Relaxed structures from a DFT study of an O vacancy near the interface of amorphous HfO2 on amorphous InGaZn4O7

They can include metastable forms and reference structures, such as a clean host or a free molecule. Learned potentials proposed many of the starting structures, and made any amorphous part.

A reaction's end (Ga11HHf40In11O156Zn44, charge +1), relaxed in r2SCAN:
263
Lattice="11 0 0 0 11 0 0 0 26.5684" pbc="T T T"
O 4.406 8.637 0.124
O 10.953 7.137 0.575
O 2.958 6.502 0.653
In 1.458 2.55 0.85
O 6.8 9.001 0.889
O 9.721 9.522 0.877
Zn 7.339 7.133 1.11
Zn 0.16 10.811 1.05
O 6.178 5.572 1.323
Zn 5.889 1.829 1.434
Zn 2.845 8.404 1.372
O 5.164 0.01 1.524
O 1.302 4.515 1.497
O 1.857 9.992 1.519
In 8 10.555 1.567
Zn 4.411 6.019 1.936
O 10.849 1.605 2.033
Zn 3.322 0.093 2.164
Zn 10.16 7.963 2.178
O 7.786 1.477 2.322
Zn 5.558 9.193 2.449
O 2.612 1.894 2.496
O 5.381 3.281 2.596
O 8.887 4.155 2.708
Zn 6.915 4.396 2.706
Ga 9.291 2.39 2.778
O 8.42 7.285 2.804
O 4.267 7.851 2.81
Zn 1.47 5.217 3.243
O 3.448 5.489 3.642
O 7.056 9.981 3.568
Zn 0.98 1.883 3.722
O 0.106 6.524 3.721
In 3.72 3.253 3.753
O 10.273 9.199 3.896
O 3.986 10.584 4.016
In 9.029 5.738 4.14
Zn 5.787 0.249 4.36
Zn 8.199 8.7 4.435
O 9.958 1.903 4.523
O 1.713 3.571 4.48
Ga 3.714 7.17 4.482
O 7.068 4.911 4.648
O 2.203 8.355 4.629
Zn 10.14 10.964 4.688
Ga 0.401 7.994 4.791
O 5.015 2.064 5.024
O 1.265 0.309 5.097
Ga 2.743 10.058 5.186
Zn 6.346 3.369 5.462
O 8.277 7.232 5.704
O 5.037 7.412 5.722
O 9.982 4.981 5.908
Zn 0.981 4.71 5.958
Zn 9.534 3.066 6.115
Zn 6.464 6.134 6.108
O 8.877 10.432 6.076
H 0.002 8.082 6.35
O 6.001 10.855 6.373
O 2.218 6.103 6.485
Ga 1.163 1.377 6.633
O 7.736 2.44 6.738
Zn 4.653 1.304 6.751
Zn 5.399 9.001 6.778
Ga 7.658 0.533 6.928
O 0.424 3.008 6.94
O 5.284 4.47 6.872
O 3.341 9.506 6.894
O 2.83 1.14 7.391
In 9.312 6.496 7.39
Zn 3.642 5.217 7.486
Zn 10.04 9.725 7.463
O 0.066 0.35 7.706
Zn 2.232 7.657 7.654
O 7.506 5.527 7.984
In 6.524 3.634 8.429
O 6.375 8.35 8.382
O 5.217 1.977 8.501
Ga 2.667 10.472 8.452
O 7.75 0.244 8.734
Zn 0.622 3.89 8.734
O 10.612 5.549 8.728
O 9.465 8.35 8.655
O 1.413 9.083 8.684
O 2.583 4.13 8.924
O 3.606 6.895 8.921
Zn 3.31 2.343 9.226
Ga 0.231 0.941 9.455
Zn 4.685 8.395 9.535
Zn 5.749 0.534 9.647
O 4.182 10.257 9.597
In 6.675 6.43 9.676
O 2.031 0.752 9.822
O 10.659 2.602 9.836
In 7.729 9.322 9.81
O 5.327 4.838 10.052
In 0.024 8.924 10.302
O 10.118 10.829 10.348
Zn 8.274 1.349 10.422
O 7.364 3.103 10.399
In 3.288 5.49 10.487
Ga 10.287 5.91 10.483
O 8.428 6.105 10.868
O 6.079 7.995 10.914
O 4.08 2.067 11.04
O 0.618 7.07 10.996
O 6.924 10.959 11.085
Zn 5.586 3.313 11.396
O 8.991 8.812 11.452
In 3.32 10.975 11.544
Zn 8.414 4.254 11.636
O 10.419 4.549 11.733
Zn 10.766 2.625 11.801
O 1.586 9.746 11.864
O 2.284 4.568 12.095
O 3.733 6.862 12.124
Zn 2.087 7.924 12.191
Zn 9.431 10.591 12.223
O 9.088 1.566 12.283
Zn 2.752 2.646 12.412
Zn 8.304 7.376 12.556
O 4.715 9.737 12.574
Ga 5.163 7.941 12.651
Zn 6.382 10.768 12.947
O 1.023 1.793 12.966
Zn 0.569 5.421 13.095
O 5.146 3.995 13.174
O 6.567 6.999 13.434
O 3.707 0.931 13.46
O 8.18 4.078 13.552
Zn 3.493 5.109 13.624
Zn 1.034 10.856 13.706
O 6.539 1.603 13.766
O 1.388 7.096 13.774
Ga 8.277 2.248 13.865
O 9.559 6.642 13.875
O 10.215 9.946 13.857
Zn 6.489 5.062 13.992
Zn 10.749 8.101 14.349
O 7.194 9.566 14.258
O 2.954 3.194 14.4
O 10.931 4.243 14.632
Zn 4.076 10.259 14.61
Hf 4.809 2.23 14.685
O 4.536 8.197 14.694
O 2.183 9.698 14.851
Hf 1.143 2.678 14.996
O 9.331 1.502 15.176
Hf 9.286 5.24 15.351
O 3.116 5.746 15.436
Hf 2.582 7.7 15.425
Hf 8.757 10.309 15.371
Hf 6.527 7.826 15.545
O 1 0.837 15.597
O 7.275 5.873 15.622
O 4.763 0.674 16.015
O 5.108 3.756 16.039
O 8.479 8.33 16.119
O 8.204 3.731 16.219
O 0.661 7.902 16.162
O 7.536 0.448 16.528
O 10.277 9.97 16.604
O 1.832 3.305 16.811
Hf 1.33 10.27 16.877
O 5.386 6.57 17.01
O 5.879 9.099 17.006
Hf 3.388 4.628 17.128
O 9.823 6.01 17.123
Hf 8.731 2.046 17.23
O 2.922 8.781 17.169
Hf 6.609 4.702 17.382
Hf 10.119 8.015 17.48
Hf 5.848 0.066 17.665
O 1.954 0.696 18.086
O 10.246 3.499 18.073
Hf 4.476 7.919 18.195
O 10.168 1.011 18.283
O 7.25 2.863 18.333
O 2.974 6.232 18.305
Hf 0.909 2.3 18.521
O 4.89 4.269 18.501
O 0.356 9.379 18.645
O 7.689 5.806 18.737
O 8.762 8.666 18.919
O 7.507 0.301 18.994
O 4.734 9.877 18.969
O 5.091 1.492 19.206
O 2.317 3.804 19.214
Hf 9.568 5.102 19.187
O 0.273 6.83 19.306
Hf 9.362 10.605 19.573
O 5.64 7.415 19.832
Hf 4.187 3.231 20.093
Hf 1.841 5.675 20.082
Hf 7.208 1.991 20.319
Hf 7.665 7.689 20.296
O 8.647 3.639 20.388
Hf 1.076 8.777 20.386
O 0.628 1.998 20.522
O 2.758 7.571 20.602
O 2.395 10.314 20.573
Hf 4.356 10.973 20.557
O 10.948 4.671 20.746
O 8.985 1.125 20.847
O 8.981 6.401 20.936
O 5.897 3.419 21.11
O 10.878 10.346 21.056
O 3.333 1.671 21.189
O 3.57 5.003 21.192
O 8.348 9.52 21.288
O 6.165 0.52 21.428
Hf 10.011 2.744 21.577
Hf 4.69 7.379 21.669
Hf 1.583 0.723 21.847
O 4.713 9.443 21.888
O 10.952 7.989 22.073
O 6.713 7.981 22.161
O 1.405 5.953 22.317
Hf 10.22 5.898 22.467
O 7.858 2.539 22.671
O 5.734 5.886 22.655
Hf 6.598 10.037 22.709
Hf 9.887 9.878 22.854
O 10.839 1.156 22.955
O 1.733 3.265 22.958
Hf 6.541 4.074 22.972
O 1.632 9.732 23.015
Hf 2.954 4.689 23.143
O 10.303 3.947 23.215
O 8.277 5.495 23.441
O 3.564 7.309 23.362
Hf 1.531 7.718 23.477
O 4.623 3.49 23.633
O 8.281 10.892 23.561
O 2.36 1.01 23.793
O 8.835 8.278 23.794
Hf 7.114 7.081 24.099
O 5.722 0.607 24.239
Hf 0.54 2.484 24.491
O 10.96 6.727 24.501
O 6.051 8.898 24.501
Hf 7.763 1.522 24.646
O 10.777 9.688 24.747
Hf 4.059 1.902 24.862
Zn 9.139 4.155 24.908
O 2.459 5.698 24.861
O 7.18 3.589 24.973
Hf 1.837 10.449 25.007
O 9.546 2.11 25.115
O 5.602 6.127 25.265
O 2.143 8.429 25.302
Hf 3.921 7.182 25.458
O 2.394 2.933 25.593
Hf 9.848 8.111 25.65
O 3.659 0.043 25.775
O 10.988 4.117 25.764
O 8.191 7.004 25.92
Hf 5.565 10.21 26.043
O 0.818 0.9 26.063
O 7.281 0.423 26.319
Zn 5.912 4.417 26.265
O 5.098 2.631 26.392
Hf 1.09 5.666 26.407

A reaction's end (Ga11HHf40In11O156Zn44, charge +1), relaxed in r2SCAN:
263
Lattice="11 0 0 0 11 0 0 0 26.5684" pbc="T T T"
O 4.395 8.604 0.127
O 2.96 6.464 0.64
O 10.975 7.114 0.574
In 1.469 2.517 0.843
O 6.777 8.956 0.89
O 9.723 9.475 0.915
Zn 0.133 10.794 1.028
Zn 7.347 7.091 1.098
O 6.149 5.549 1.307
Zn 5.883 1.771 1.426
Zn 2.818 8.36 1.377
O 1.847 9.967 1.434
O 1.317 4.478 1.485
O 5.146 10.961 1.532
In 7.985 10.49 1.587
O 10.844 1.571 1.997
Zn 4.396 5.998 1.961
Zn 3.3 0.038 2.164
O 7.765 1.412 2.325
Zn 10.273 7.932 2.264
Zn 5.523 9.125 2.45
O 2.595 1.838 2.487
O 5.351 3.227 2.566
O 8.864 4.087 2.599
Zn 6.893 4.328 2.647
Ga 9.279 2.329 2.74
O 8.447 7.249 2.738
O 4.196 7.821 2.839
Zn 1.444 5.196 3.233
O 3.431 5.439 3.638
O 7.003 9.918 3.576
Zn 0.955 1.831 3.713
In 3.699 3.209 3.729
O 0.092 6.501 3.686
In 9.034 5.666 4.02
O 10.242 9.097 4.024
O 3.928 10.541 4.034
Zn 5.738 0.186 4.365
Zn 8.204 8.622 4.353
O 9.955 1.837 4.477
O 1.704 3.514 4.459
Ga 3.613 7.116 4.524
O 7.068 4.852 4.567
O 2.098 8.28 4.685
Zn 10.136 10.883 4.716
O 5.005 2.033 5.02
O 1.252 0.298 5.129
Ga 0.273 7.801 5.104
Ga 2.663 9.977 5.174
Zn 6.327 3.355 5.425
O 8.174 7.163 5.622
O 4.979 7.384 5.735
O 9.984 4.842 5.761
Zn 0.993 4.667 5.912
Zn 6.473 6.132 5.999
Zn 9.528 2.975 6.051
O 8.814 10.578 6.094
O 2.28 6.04 6.423
O 5.941 10.834 6.42
Ga 1.192 1.357 6.655
Zn 4.629 1.303 6.753
O 7.717 2.462 6.761
O 5.363 4.513 6.85
Zn 5.365 8.971 6.757
O 0.417 2.971 6.943
O 3.291 9.491 6.911
Ga 7.543 0.59 6.958
In 9.475 6.451 7.136
Zn 3.702 5.218 7.446
O 2.85 1.158 7.466
Zn 2.245 7.644 7.581
Zn 9.684 10.162 7.742
O 0.257 0.283 7.838
O 7.655 5.556 7.966
H 10.804 8.263 8.157
In 6.615 3.694 8.389
O 6.409 8.401 8.393
O 5.306 2.018 8.455
O 9.896 8.371 8.513
Ga 2.662 10.455 8.483
O 8.094 0.148 8.71
Zn 0.643 3.906 8.702
O 10.666 5.573 8.684
O 2.614 4.142 8.895
O 3.631 6.865 8.868
O 1.56 8.986 8.872
Zn 3.329 2.375 9.185
Ga 0.336 0.999 9.543
Zn 4.62 8.382 9.504
In 6.756 6.495 9.59
O 4.2 10.263 9.634
O 10.678 2.636 9.844
O 2.115 0.776 9.922
Zn 5.487 0.829 9.93
O 5.404 4.903 10.025
In 7.418 9.467 9.975
Zn 8.339 1.405 10.374
O 7.416 3.142 10.372
Ga 10.29 5.926 10.423
In 0.099 9.003 10.442
In 3.35 5.478 10.456
O 10.24 10.891 10.456
O 8.45 6.165 10.857
O 6.022 8.001 10.901
O 4.202 2.105 10.988
O 6.847 0.159 11.094
O 0.532 7.101 11.096
Zn 5.653 3.43 11.39
O 8.886 8.908 11.384
Zn 8.432 4.303 11.622
In 3.294 10.921 11.591
O 10.424 4.576 11.703
Zn 10.777 2.661 11.822
O 2.325 4.547 12.048
O 1.597 9.709 11.957
O 3.752 6.852 12.119
Zn 2.105 7.868 12.209
O 9.082 1.606 12.284
Zn 9.412 10.645 12.25
Zn 2.796 2.634 12.393
Zn 8.334 7.417 12.531
O 4.751 9.752 12.597
Ga 5.163 7.946 12.674
O 1.044 1.794 12.952
Zn 6.367 10.841 13.002
Zn 0.524 5.46 13.073
O 5.152 4.026 13.172
O 3.732 0.961 13.417
O 6.598 7.03 13.425
O 8.186 4.113 13.535
Zn 3.468 5.115 13.616
Zn 1.021 10.861 13.743
O 6.553 1.653 13.802
O 1.407 7.074 13.802
O 10.212 9.935 13.844
Ga 8.294 2.288 13.879
O 9.57 6.663 13.858
Zn 6.497 5.097 13.977
O 7.211 9.599 14.245
O 2.955 3.201 14.389
Zn 10.769 8.103 14.371
O 10.922 4.244 14.606
Zn 4.083 10.272 14.636
Hf 4.814 2.263 14.695
O 4.545 8.191 14.687
O 2.202 9.698 14.864
Hf 1.142 2.685 14.986
O 9.351 1.51 15.17
Hf 9.284 5.252 15.338
O 3.13 5.741 15.444
Hf 2.599 7.693 15.448
Hf 8.768 10.316 15.379
Hf 6.539 7.835 15.55
O 1.016 0.84 15.591
O 7.277 5.88 15.616
O 4.766 0.681 15.997
O 5.104 3.762 16.046
O 8.485 8.337 16.112
O 8.208 3.732 16.198
O 0.677 7.896 16.171
O 7.547 0.458 16.527
O 10.298 9.962 16.597
O 1.825 3.308 16.799
Hf 1.345 10.271 16.887
O 5.404 6.59 17.008
O 5.884 9.117 16.997
Hf 3.379 4.631 17.145
O 9.824 6.011 17.106
Hf 8.741 2.058 17.231
O 2.936 8.791 17.178
Hf 6.615 4.707 17.382
Hf 10.134 8.008 17.492
Hf 5.857 0.08 17.669
O 1.964 0.703 18.086
O 10.245 3.5 18.065
Hf 4.493 7.928 18.2
O 10.173 1.005 18.277
O 7.255 2.869 18.326
O 2.98 6.247 18.304
Hf 0.907 2.301 18.521
O 4.895 4.28 18.5
O 0.376 9.37 18.648
O 7.696 5.804 18.724
O 8.768 8.667 18.914
O 7.506 0.302 18.993
O 4.746 9.886 18.968
O 5.094 1.495 19.198
O 2.321 3.815 19.192
Hf 9.573 5.108 19.187
O 0.255 6.809 19.278
Hf 9.362 10.605 19.583
O 5.646 7.421 19.835
Hf 4.19 3.233 20.092
Hf 1.83 5.672 20.091
Hf 7.211 1.995 20.324
Hf 7.671 7.701 20.308
O 8.652 3.64 20.386
Hf 1.083 8.789 20.402
O 0.629 1.997 20.516
O 2.747 7.563 20.617
O 2.4 10.318 20.586
Hf 4.361 10.977 20.561
O 10.949 4.667 20.742
O 8.988 1.129 20.842
O 8.977 6.398 20.936
O 5.897 3.42 21.106
O 10.876 10.346 21.06
O 3.336 1.676 21.181
O 3.556 4.981 21.194
O 8.354 9.518 21.284
O 6.168 0.519 21.425
Hf 10.013 2.745 21.579
Hf 4.694 7.376 21.676
Hf 1.582 0.731 21.857
O 4.714 9.444 21.887
O 10.954 7.968 22.062
O 6.714 7.986 22.166
O 1.402 5.926 22.316
Hf 10.206 5.896 22.482
O 5.744 5.88 22.633
O 7.851 2.531 22.665
Hf 6.596 10.04 22.72
O 1.716 3.214 22.935
Hf 9.904 9.859 22.876
O 10.834 1.147 22.954
Hf 6.54 4.067 22.977
O 1.587 9.713 23.018
Hf 2.932 4.646 23.14
O 10.297 3.942 23.216
O 8.273 5.482 23.437
O 3.57 7.302 23.361
Hf 1.535 7.691 23.474
O 4.618 3.473 23.625
O 8.289 10.882 23.56
O 2.376 0.97 23.787
O 8.848 8.26 23.794
Hf 7.118 7.074 24.099
O 5.727 0.583 24.226
Hf 0.527 2.463 24.498
O 10.957 6.713 24.492
O 6.052 8.883 24.503
Hf 7.753 1.501 24.658
O 2.453 5.678 24.842
O 10.766 9.679 24.781
Hf 4.062 1.874 24.852
Zn 9.134 4.14 24.915
O 7.18 3.572 24.972
Hf 1.837 10.422 25.021
O 9.538 2.091 25.116
O 5.604 6.101 25.243
O 2.144 8.402 25.292
Hf 3.922 7.152 25.458
O 2.397 2.917 25.573
Hf 9.854 8.088 25.679
O 3.665 0.021 25.771
O 10.983 4.098 25.755
O 8.196 6.978 25.91
O 0.816 0.891 26.045
Hf 5.558 10.176 26.056
O 7.28 0.382 26.322
Zn 5.899 4.391 26.26
O 5.112 2.59 26.376
Hf 1.098 5.638 26.407

A reaction's end (Ga11HHf40In11O156Zn44, charge +1), relaxed in HSE06:
263
Lattice="11 0 0 0 11 0 0 0 26.5684" pbc="T T T"
O 4.411 8.639 0.104
O 2.956 6.509 0.637
O 10.952 7.136 0.565
In 1.466 2.55 0.849
O 6.804 8.998 0.881
O 9.723 9.525 0.883
Zn 0.169 10.816 1.047
Zn 7.342 7.123 1.098
O 6.171 5.567 1.319
Zn 2.849 8.415 1.344
Zn 5.894 1.823 1.42
O 5.156 0.007 1.509
O 1.309 4.513 1.478
O 1.86 9.997 1.53
In 7.998 10.55 1.546
Zn 4.407 6.037 1.926
O 10.865 1.618 2.028
Zn 3.32 0.102 2.179
Zn 10.161 7.955 2.177
O 7.814 1.46 2.295
Zn 5.564 9.205 2.434
O 2.615 1.907 2.492
O 5.391 3.259 2.604
O 8.882 4.144 2.724
Zn 6.907 4.399 2.711
Ga 9.3 2.385 2.767
O 8.429 7.263 2.803
O 4.266 7.866 2.796
Zn 1.483 5.213 3.224
O 3.46 5.498 3.636
O 7.056 9.977 3.562
Zn 0.986 1.893 3.726
In 3.729 3.252 3.743
O 0.11 6.509 3.729
O 10.276 9.185 3.915
O 3.976 10.587 4.031
In 9.031 5.724 4.145
Zn 5.777 0.231 4.381
Zn 8.204 8.672 4.401
O 9.964 1.899 4.509
O 1.73 3.58 4.47
Ga 3.729 7.185 4.461
O 7.068 4.909 4.65
O 2.206 8.344 4.647
Zn 10.142 10.958 4.7
Ga 0.405 7.975 4.794
O 5.001 2.083 5.035
O 1.269 0.313 5.109
Ga 2.736 10.051 5.198
Zn 6.341 3.378 5.488
O 8.285 7.221 5.706
O 5.043 7.425 5.705
O 9.975 4.973 5.909
Zn 0.976 4.698 5.953
Zn 9.538 3.054 6.107
Zn 6.463 6.139 6.097
O 8.876 10.471 6.09
H 0.011 8.042 6.36
O 5.996 10.863 6.385
O 2.2 6.076 6.526
Ga 1.168 1.363 6.652
Zn 4.645 1.317 6.759
O 7.735 2.445 6.751
Zn 5.386 9.001 6.796
Ga 7.644 0.546 6.942
O 0.427 2.992 6.942
O 5.296 4.486 6.899
O 3.335 9.511 6.904
O 2.83 1.131 7.409
In 9.307 6.483 7.39
Zn 3.637 5.209 7.515
Zn 9.996 9.744 7.481
O 0.094 0.324 7.729
Zn 2.218 7.632 7.684
O 7.513 5.53 8.014
In 6.521 3.645 8.446
O 6.364 8.351 8.405
O 5.228 1.986 8.508
Ga 2.666 10.461 8.467
O 7.753 0.229 8.74
Zn 0.621 3.888 8.738
O 10.599 5.546 8.736
O 9.457 8.344 8.654
O 1.429 9.068 8.719
O 3.603 6.882 8.948
O 2.587 4.122 8.956
Zn 3.313 2.332 9.241
Ga 0.247 0.928 9.47
Zn 5.739 0.523 9.642
Zn 4.678 8.384 9.565
O 4.179 10.249 9.612
In 6.679 6.428 9.691
O 2.041 0.741 9.836
O 10.681 2.586 9.842
In 7.716 9.317 9.818
O 5.336 4.842 10.069
In 0.01 8.918 10.29
Zn 8.26 1.346 10.43
O 7.359 3.103 10.402
O 10.133 10.817 10.355
In 3.308 5.479 10.506
Ga 10.274 5.912 10.485
O 8.422 6.1 10.879
O 6.084 7.98 10.926
O 0.577 7.086 11.011
O 4.081 2.052 11.053
O 6.921 10.954 11.082
Zn 5.58 3.303 11.406
O 8.976 8.81 11.442
Zn 8.42 4.25 11.638
In 3.32 10.965 11.558
O 10.421 4.549 11.727
Zn 10.761 2.622 11.804
O 1.59 9.757 11.882
O 2.297 4.575 12.107
O 3.725 6.885 12.104
Zn 2.067 7.922 12.191
Zn 9.431 10.579 12.22
O 9.083 1.563 12.284
Zn 2.754 2.648 12.423
Zn 8.302 7.374 12.563
O 4.713 9.733 12.581
Ga 5.154 7.939 12.659
Zn 6.372 10.77 12.945
O 1.024 1.803 12.974
Zn 0.546 5.427 13.107
O 5.145 3.995 13.186
O 6.558 7.004 13.447
O 3.713 0.927 13.466
O 8.177 4.071 13.554
Zn 3.484 5.091 13.648
Zn 1.028 10.85 13.714
O 6.535 1.603 13.767
O 1.385 7.1 13.784
Ga 8.269 2.245 13.861
O 9.559 6.636 13.886
O 10.203 9.945 13.861
Zn 6.497 5.062 13.997
O 7.192 9.572 14.264
O 2.955 3.181 14.415
Zn 10.743 8.101 14.361
O 10.922 4.239 14.643
Zn 4.068 10.257 14.626
Hf 4.809 2.227 14.69
O 4.526 8.192 14.7
O 2.178 9.699 14.874
Hf 1.136 2.673 14.996
O 9.306 1.503 15.179
Hf 9.282 5.242 15.37
Hf 2.574 7.699 15.434
Hf 8.749 10.312 15.377
O 3.103 5.746 15.451
Hf 6.524 7.828 15.547
O 0.984 0.837 15.596
O 7.278 5.876 15.629
O 4.768 0.678 16.019
O 5.1 3.757 16.044
O 8.478 8.333 16.117
O 8.196 3.74 16.23
O 0.656 7.91 16.172
O 7.535 0.447 16.54
O 10.269 9.97 16.604
O 1.818 3.303 16.81
Hf 1.319 10.27 16.879
O 5.393 6.575 17.012
O 5.874 9.101 17.004
Hf 3.378 4.616 17.135
O 9.825 6.017 17.141
Hf 8.723 2.051 17.232
O 2.916 8.774 17.179
Hf 6.598 4.702 17.384
Hf 10.109 8.027 17.482
Hf 5.85 0.066 17.67
O 1.941 0.701 18.079
O 10.238 3.495 18.065
Hf 4.481 7.922 18.191
O 10.156 1.016 18.286
O 7.243 2.86 18.334
O 2.98 6.227 18.306
Hf 0.9 2.301 18.518
O 4.882 4.26 18.499
O 0.336 9.395 18.645
O 7.68 5.8 18.742
O 8.755 8.668 18.919
O 7.503 0.3 18.999
O 4.74 9.875 18.969
O 5.088 1.484 19.209
O 2.321 3.803 19.197
Hf 9.546 5.085 19.192
O 0.31 6.87 19.335
Hf 9.36 10.605 19.575
O 5.643 7.423 19.834
Hf 4.181 3.224 20.092
Hf 1.853 5.681 20.074
Hf 7.202 1.983 20.321
Hf 7.666 7.688 20.297
O 8.646 3.628 20.383
Hf 1.07 8.764 20.375
O 0.626 1.997 20.52
O 2.766 7.569 20.604
O 2.396 10.305 20.57
Hf 4.353 10.969 20.554
O 10.945 4.674 20.729
O 8.982 1.121 20.847
O 8.99 6.399 20.92
O 5.892 3.413 21.105
O 10.877 10.338 21.054
O 3.326 1.662 21.178
O 3.56 4.986 21.184
O 8.351 9.515 21.287
O 6.158 0.515 21.425
Hf 10.009 2.732 21.575
Hf 4.693 7.393 21.667
Hf 1.579 0.71 21.837
O 4.718 9.445 21.891
O 10.952 7.99 22.075
O 6.715 7.983 22.157
O 1.403 5.957 22.309
Hf 10.229 5.892 22.448
O 5.731 5.892 22.649
O 7.848 2.537 22.663
Hf 6.601 10.038 22.708
O 10.844 1.162 22.946
Hf 9.886 9.87 22.85
O 1.738 3.28 22.978
Hf 6.539 4.078 22.96
O 1.627 9.734 23.01
Hf 2.958 4.701 23.138
O 10.301 3.949 23.196
O 8.277 5.502 23.422
O 3.557 7.296 23.353
Hf 1.527 7.72 23.473
O 4.621 3.498 23.629
O 8.283 10.892 23.556
O 2.358 1.013 23.779
O 8.833 8.285 23.797
Hf 7.118 7.084 24.094
O 5.729 0.609 24.234
Hf 0.544 2.485 24.488
O 10.962 6.731 24.494
O 6.056 8.901 24.489
Hf 7.761 1.524 24.633
O 10.785 9.678 24.74
Hf 4.056 1.905 24.853
Zn 9.141 4.153 24.887
O 2.459 5.704 24.856
O 7.18 3.591 24.952
Hf 1.839 10.454 24.99
O 9.543 2.118 25.099
O 5.603 6.137 25.256
O 2.153 8.436 25.286
Hf 3.919 7.184 25.445
O 2.397 2.921 25.601
Hf 9.851 8.11 25.644
O 3.664 0.042 25.748
O 10.993 4.119 25.748
O 8.199 6.999 25.911
Hf 5.567 10.212 26.033
O 0.822 0.9 26.053
Zn 5.913 4.419 26.249
O 7.281 0.42 26.307
O 5.105 2.629 26.376
Hf 1.089 5.665 26.395
